Relaxed structures: amorphous Si57La36Ti7 oxide

A learned potential made each cell by melting and quenching, and set its density. DFT then relaxed only the atoms.

A cell of the glass (La10O51Si16Ti2), relaxed in r2SCAN:
79
Lattice="10.5373 0 0 0 10.5373 0 0 0 10.5373" pbc="T T T"
O 4.65 10.52 0.052
O 7.685 7.129 0.445
La 8.895 2.22 0.498
O 8.767 4.828 0.487
O 6.755 2.615 0.638
La 2.488 1.145 0.736
La 6.529 9.213 0.746
O 4.645 7.763 0.837
Si 5.409 3.401 0.913
O 0.951 3.024 1.026
Si 3.18 7.163 1.03
O 4.202 2.512 1.555
O 3.218 5.553 1.604
O 5.671 4.706 1.954
O 0.227 6.107 2.058
O 8.13 0.197 2.157
O 2.437 7.857 2.381
La 8.019 5.997 2.529
O 1.675 0.387 2.758
Si 4.338 5.261 2.785
O 7.642 8.279 2.936
O 8.985 3.536 3.103
La 0.898 3.905 3.146
O 10.079 9.225 3.312
Si 8.43 9.647 3.288
Ti 0.802 7.121 3.425
O 4.741 6.634 3.552
O 6.45 2.76 3.837
O 3.748 4.168 3.81
O 4.462 9.667 3.823
Si 0.869 10.068 3.851
Ti 3.651 8.18 4.039
La 4.402 1.794 4.156
Si 7.894 3.231 4.287
O 1.756 5.953 4.301
O 9.704 6.355 4.413
O 1.683 8.799 4.536
O 7.972 10.131 4.804
O 0.311 0.532 5.003
O 1.837 2.783 4.952
O 7.809 4.755 5.059
O 8.506 2.175 5.366
Si 9.117 5.55 5.689
Si 1.375 1.498 5.825
Si 7.81 0.807 5.864
O 3.78 7.674 5.897
O 2.632 0.538 6.09
O 6.201 1.123 6.122
La 3.048 4.939 6.139
O 4.343 2.904 6.281
O 10.083 4.443 6.376
O 8.657 6.723 6.767
O 0.531 2.026 7.098
Si 5.406 2.119 7.187
O 0.778 7.075 7.25
La 5.802 7.639 7.247
La 2.138 9.024 7.17
O 8.376 0.401 7.299
Si 0.211 3.528 7.63
O 4.865 5.491 7.703
Si 9.845 7.313 7.789
O 6.349 3.235 7.913
O 1.625 4.292 7.958
O 9.716 8.905 8.085
O 4.347 9.089 8.211
O 4.791 1.188 8.322
Si 8.452 9.891 8.537
O 7.142 8.93 8.644
Si 5.771 4.555 8.68
O 9.916 3.472 8.989
O 7.053 5.538 8.969
O 2.5 0.086 9.144
Si 4.124 10.452 9.072
O 9.546 6.481 9.177
O 8.652 0.12 9.918
O 4.956 4.114 10.014
Si 8.221 5.963 10.022
La 0.943 5.125 10.223
O 2.188 7.061 10.308

A cell of the glass (La10O51Si16Ti2), relaxed in r2SCAN:
79
Lattice="10.5373 0 0 0 10.5373 0 0 0 10.5373" pbc="T T T"
Si 1.77 2.959 0.179
La 3.173 5.637 0.347
Si 6.961 10.112 0.33
O 5.088 3.551 0.531
O 9.103 6.01 0.531
O 0.235 3.422 0.565
Si 7.978 4.97 0.968
O 6.255 0.732 1.262
La 9.931 8.114 1.265
O 8.191 9.693 1.36
O 2.622 3.267 1.509
O 6.756 5.695 1.711
O 8.626 3.837 1.97
La 4.624 2.114 2.09
Si 10.235 3.627 2.078
O 4.453 6.895 2.116
O 1.981 6.701 2.653
O 2.964 9.134 2.676
O 0.31 9.778 2.703
O 10.387 2.207 2.871
Si 5.766 6.193 2.87
O 0.412 4.729 2.981
La 8.135 0.749 3.064
Si 3.306 7.58 3.087
Si 1.695 9.818 3.473
O 10.113 7.173 3.555
O 6.468 7.426 3.597
O 6.47 2.446 3.683
O 5.239 4.872 3.667
Si 0.781 6.135 3.712
O 2.038 0.899 3.789
Si 0.644 1.724 4.236
O 7.93 9.398 4.381
O 3.747 7.327 4.578
O 5.353 9.751 4.642
Si 6.506 8.651 4.677
O 10.013 0.81 4.906
Ti 6.143 3.741 4.903
O 1.691 9.16 4.964
O 1.404 6.021 5.194
O 0.997 2.843 5.297
O 7.222 5.158 5.423
La 9.92 8.768 5.527
O 4.762 3.029 6.011
La 3.66 0.033 6.067
O 6.661 7.782 6.094
Ti 2.76 7.169 6.208
O 7.202 2.577 6.428
Si 7.562 6.4 6.408
O 9.132 6.771 6.367
La 9.526 2.104 6.974
La 2.149 3.925 7.048
O 3.517 5.836 7.008
O 3.713 8.573 7.008
Si 5.774 2.318 7.183
O 8.954 10.197 7.235
O 5.27 0.837 7.427
O 1.78 1.22 7.622
O 1.261 7.492 7.611
O 10.459 4.04 7.723
O 7.287 6.136 7.971
O 5.66 3.238 8.497
La 5.439 7.706 8.534
La 9.694 6.072 8.652
Si 9.018 10.069 8.84
Si 1.32 0.577 9.028
O 10.216 0.688 9.147
Si 1.82 7.957 9.088
O 1.694 9.568 9.268
O 9.332 8.6 9.388
O 2.263 3.921 9.505
O 3.312 7.526 9.513
O 7.724 0.233 9.551
O 5.143 5.609 9.634
Si 5.85 4.17 9.787
O 7.45 4.246 10.148
O 0.966 7.075 10.181
O 1.899 1.393 10.318
O 6.047 8.917 10.363

A cell of the glass (La10O51Si16Ti2), relaxed in r2SCAN:
79
Lattice="10.5373 0 0 0 10.5373 0 0 0 10.5373" pbc="T T T"
O 4.302 5.578 0.034
La 8.462 0.124 0.239
O 2.063 3.449 0.345
O 7.94 5.641 0.309
O 9.74 2.703 0.524
O 5.788 10.122 0.559
Si 10.429 8.209 0.753
O 2.357 0.169 0.858
Si 5.601 8.581 0.91
Ti 0.621 2.988 1.489
O 0.2 6.751 1.451
O 4.208 8.022 1.458
O 9.979 9.378 1.734
La 5.44 1.436 2.033
O 6.744 8.244 2.107
La 6.636 5.694 2.323
Si 2.14 0.48 2.425
O 0.805 1.488 2.549
O 0.401 4.466 2.528
O 6.917 3.405 2.648
O 7.598 0.21 2.651
Si 10.29 5.933 2.824
O 3.415 1.219 3.082
O 8.745 5.961 3.141
Si 6.884 9.419 3.291
O 1.767 9.751 3.395
O 5.335 9.751 3.665
La 3.466 8.137 3.752
O 4.763 6.18 3.991
O 0.661 6.692 3.983
La 9.912 10.285 3.994
Si 6.927 3.147 4.256
O 7.879 8.805 4.362
O 5.819 2.025 4.455
O 8.355 2.761 4.905
O 6.527 4.589 4.917
Si 5.373 5.639 5.383
Si 0.421 7.229 5.514
O 10.111 8.567 5.64
La 4.427 0.641 5.653
O 10.151 1.145 5.799
O 1.919 7.464 6.051
O 3.901 8.893 6.126
Si 9.16 2.278 6.236
O 3.267 2.444 6.285
O 6.059 6.759 6.296
O 6.695 10.373 6.265
O 4.274 4.915 6.371
O 10.141 6.125 6.395
O 1.658 4.568 6.487
La 7.9 8.227 6.62
Si 3.079 3.882 6.847
O 9.759 3.609 7.011
Si 0.255 4.869 7.214
Si 2.821 8.296 7.189
O 8.128 1.828 7.454
Si 7.095 0.542 7.632
O 2.088 9.476 7.993
O 5.708 1.249 8.205
O 3.289 7.166 8.27
O 3.177 3.956 8.514
O 7.829 6.553 8.458
La 5.303 5.923 8.597
O 7.742 9.953 8.57
O 6.302 3.799 8.686
O 0.275 5.106 8.799
O 2.306 1.484 9.041
Si 5.855 2.408 9.357
La 8.657 3.88 9.368
Ti 1.602 10.333 9.629
O 10.478 0.211 9.664
Si 2.944 2.777 9.671
Si 7.869 7.013 9.99
O 4.473 2.475 10.247
La 2.259 6.16 10.255
O 6.352 7.662 10.253
O 7.054 2.061 10.383
O 9.054 8.051 10.354
O 1.198 8.404 10.379

A cell of the glass (La10O51Si16Ti2), relaxed in r2SCAN:
79
Lattice="10.5373 0 0 0 10.5373 0 0 0 10.5373" pbc="T T T"
La 7.846 3.029 0.116
O 5.175 2.687 0.181
O 6.797 5.195 0.246
Si 8.22 5.995 0.168
Si 8.474 10.479 0.35
O 1.697 0.082 0.381
Si 3.153 0.108 1.024
O 3.187 4.083 1.07
O 1.335 5.912 1.098
La 0.612 8.461 1.063
O 7.572 9.463 1.224
O 8.943 1.18 1.392
Si 4.253 2.884 1.554
O 8.691 6.409 1.689
O 3.493 1.469 1.834
O 3.814 6.569 1.793
Si 2.621 5.42 1.902
O 3.066 9.259 1.952
O 5.511 8.363 2.329
O 8.018 3.822 2.476
Si 3.96 8.03 2.562
Si 6.709 9.427 2.588
Si 9.984 1.036 2.764
O 0.506 2.236 2.838
O 10.452 10.021 2.789
O 5.042 3.359 2.871
Si 8.493 5.308 2.933
O 6.191 0.307 3.083
O 2.512 4.98 3.429
O 7.644 8.692 3.744
O 9.796 5.293 3.846
O 7.228 5.978 3.804
O 8.987 1.249 4.071
La 6.88 2.201 4.133
O 3.44 7.782 4.055
La 0.729 3.825 4.622
La 4.604 5.315 4.627
Si 7.256 7.371 4.667
O 5.77 7.499 5.22
La 9.122 9.899 5.604
O 8.362 7.444 5.821
O 6.205 3.858 5.858
O 2.703 4.609 6.043
O 6.963 0.454 6.245
La 3.948 8.598 6.192
O 10.418 3.694 6.865
O 1.886 7.045 6.91
O 0.458 9.167 6.89
O 4.297 6.38 6.997
O 9.658 1.151 7.089
Si 2.819 5.707 7.202
Si 6.668 4.143 7.377
Si 9.525 2.655 7.678
O 7.008 5.705 7.704
O 9.976 6.811 7.84
Ti 8.245 7.288 7.811
Si 0.714 7.825 7.773
O 8.1 9.117 7.789
O 7.92 3.163 7.853
Ti 6.789 0.061 7.973
O 3.077 9.904 8.062
O 5.509 9.197 8.224
O 5.405 1.305 8.364
O 5.396 3.827 8.431
La 0.881 0.238 8.727
O 2.7 5.323 8.751
O 3.006 2.468 9.137
Si 4.602 2.474 9.116
O 10.08 2.466 9.228
Si 4.161 9.431 9.177
O 1.081 8.258 9.268
La 5.07 6.16 9.484
O 7.633 0.692 9.717
O 7.963 7.233 9.708
O 3.896 7.992 9.814
La 1.133 4.131 9.888
O 9.305 4.881 10.221
O 9.762 9.773 10.298
O 4.323 10.458 10.444

A cell of the glass (La10O51Si16Ti2), relaxed in r2SCAN:
79
Lattice="10.5373 0 0 0 10.5373 0 0 0 10.5373" pbc="T T T"
O 10.258 2.465 0.029
La 7.672 1.742 0.159
O 9.407 8.282 0.267
Si 0.603 8.371 0.369
Si 5.299 8.395 0.443
O 3.427 5.387 0.714
O 3.111 0.855 0.84
La 3.87 3.001 0.974
O 6.757 8.85 0.968
O 8.709 0.068 1.143
O 10.327 4.858 1.152
Si 10.291 3.294 1.448
Si 8.357 9.089 1.379
O 4.18 7.902 1.534
O 6.262 3.131 1.722
O 0.828 8.565 1.927
O 8.818 2.894 2.044
Si 3.613 6.378 1.974
O 0.975 2.729 2.348
Si 7.483 3.745 2.599
O 7.823 5.276 2.711
O 8.609 8.426 2.832
O 4.899 5.902 2.89
La 10.056 6.424 2.872
O 2.32 6.575 2.884
O 7.018 0.279 3.587
O 3.181 2.936 3.611
Si 1.72 2.145 3.695
O 1.832 0.568 3.825
La 2.245 8.838 3.752
O 7.308 3.064 4.117
Si 5.339 6.366 4.377
Si 6.845 1.541 4.531
O 9.809 4.8 4.537
O 6.797 6.947 4.752
O 4.321 7.572 4.889
O 5.294 1.751 5.025
O 0.971 2.736 5.009
O 0.455 7.56 5
La 7.9 9.2 5.027
Ti 4.253 3.296 5.142
O 5.147 4.993 5.257
Si 0.108 3.945 5.617
O 7.617 1.127 5.896
La 7.701 4.975 5.899
O 3.164 9.379 6.178
O 1.103 5.11 6.276
Si 4.477 8.449 6.299
Si 0.447 6.672 6.382
O 5.801 9.366 6.398
O 9.463 3.246 6.524
O 3.564 2.832 6.607
O 9.728 10.304 6.577
O 9.471 6.443 6.949
Ti 9.093 1.382 7.168
O 6.377 3.357 7.241
La 5.233 1.112 7.426
O 4.471 7.344 7.546
O 1.351 7.403 7.513
La 1.31 9.891 7.516
O 7.051 6.414 7.863
O 0.304 1.667 8.2
O 7.929 1.104 8.476
Si 5.593 6.563 8.461
O 3.126 0.42 8.632
O 4.98 5.046 8.734
Si 6.117 3.804 8.77
O 0.164 4.379 8.801
La 2.301 5.553 8.992
Si 0.648 2.875 9.247
La 9.092 5.943 9.358
O 5.414 2.521 9.527
O 7.488 4.176 9.56
O 2.18 3.197 9.693
O 5.612 7.21 9.935
O 1.607 9.474 10.085
Si 3.072 10.396 10.148
O 0.889 6.956 10.201
O 4.512 9.559 10.177

A cell of the glass (La10O51Si16Ti2), relaxed in r2SCAN:
79
Lattice="10.5373 0 0 0 10.5373 0 0 0 10.5373" pbc="T T T"
Si 6.377 2.155 0.016
O 2.994 2.782 0.194
Si 0.098 4.273 0.235
O 5.598 0.832 0.432
O 9.597 5.405 0.717
O 6.462 6.342 1.145
O 6.877 2.816 1.412
O 0.152 9.591 1.395
Si 3.289 6.568 1.491
O 0.948 3.959 1.596
O 4.332 7.841 1.702
O 6.75 8.902 1.927
Ti 2.469 2.82 1.998
O 1.927 1.247 2.148
O 1.966 7.232 2.146
Si 5.933 7.561 2.088
O 3.76 5.311 2.381
La 6.447 0.515 2.549
La 6.08 4.494 2.732
La 2.568 9.596 2.746
La 10.536 6.163 2.78
Si 9.831 9.645 2.803
O 4.223 2.561 3.042
O 8.766 0.283 3.086
O 9.239 8.14 3.077
O 8.384 5.469 3.562
O 5.884 6.942 3.614
O 0.535 9.84 3.841
O 4.672 10.05 4.035
O 2.116 3.338 4.136
Si 3.711 3.042 4.523
O 7.515 3.14 4.496
O 10.012 3.751 4.809
Si 8.491 4.397 4.778
O 1.278 5.63 4.822
La 3.535 6.551 4.811
O 2.368 8.514 4.898
O 4.612 4.302 4.963
La 7.889 7.614 5.003
O 6.982 10.057 5.214
Si 1.045 4.086 5.257
Si 5.392 9.787 5.451
La 8.631 1.252 5.571
O 3.643 1.927 5.682
Ti 0.818 9.283 5.734
O 9.934 8.261 5.876
O 7.982 5.311 6.022
O 5.345 8.24 6.011
O 0.168 0.498 6.101
O 1.374 3.543 6.687
O 4.808 10.52 6.769
O 5.972 2.332 6.949
Si 4.592 1.558 6.953
O 4.437 6.203 6.989
La 6.139 4.578 7.326
Si 5.085 7.578 7.539
O 1.764 9.413 7.452
O 9.204 2.404 7.563
La 0.98 1.526 7.982
O 2.035 6.842 8.231
O 6.512 7.188 8.16
O 3.679 1.847 8.312
Si 2.404 8.424 8.545
O 4.054 8.423 8.466
O 3.415 4.416 8.644
O 7.992 4.461 8.889
Si 8.672 2.984 8.974
Si 2.412 5.598 9.189
Si 3.851 3.055 9.429
O 0.049 0.231 9.537
O 7.614 1.901 9.553
O 1.058 4.871 9.615
O 5.423 3.271 9.743
La 8.082 6.725 9.947
O 9.717 8.221 9.902
O 9.953 3.014 10.018
O 1.813 8.852 10.015
Si 0.221 9.38 10.283
O 3.197 6.204 10.471
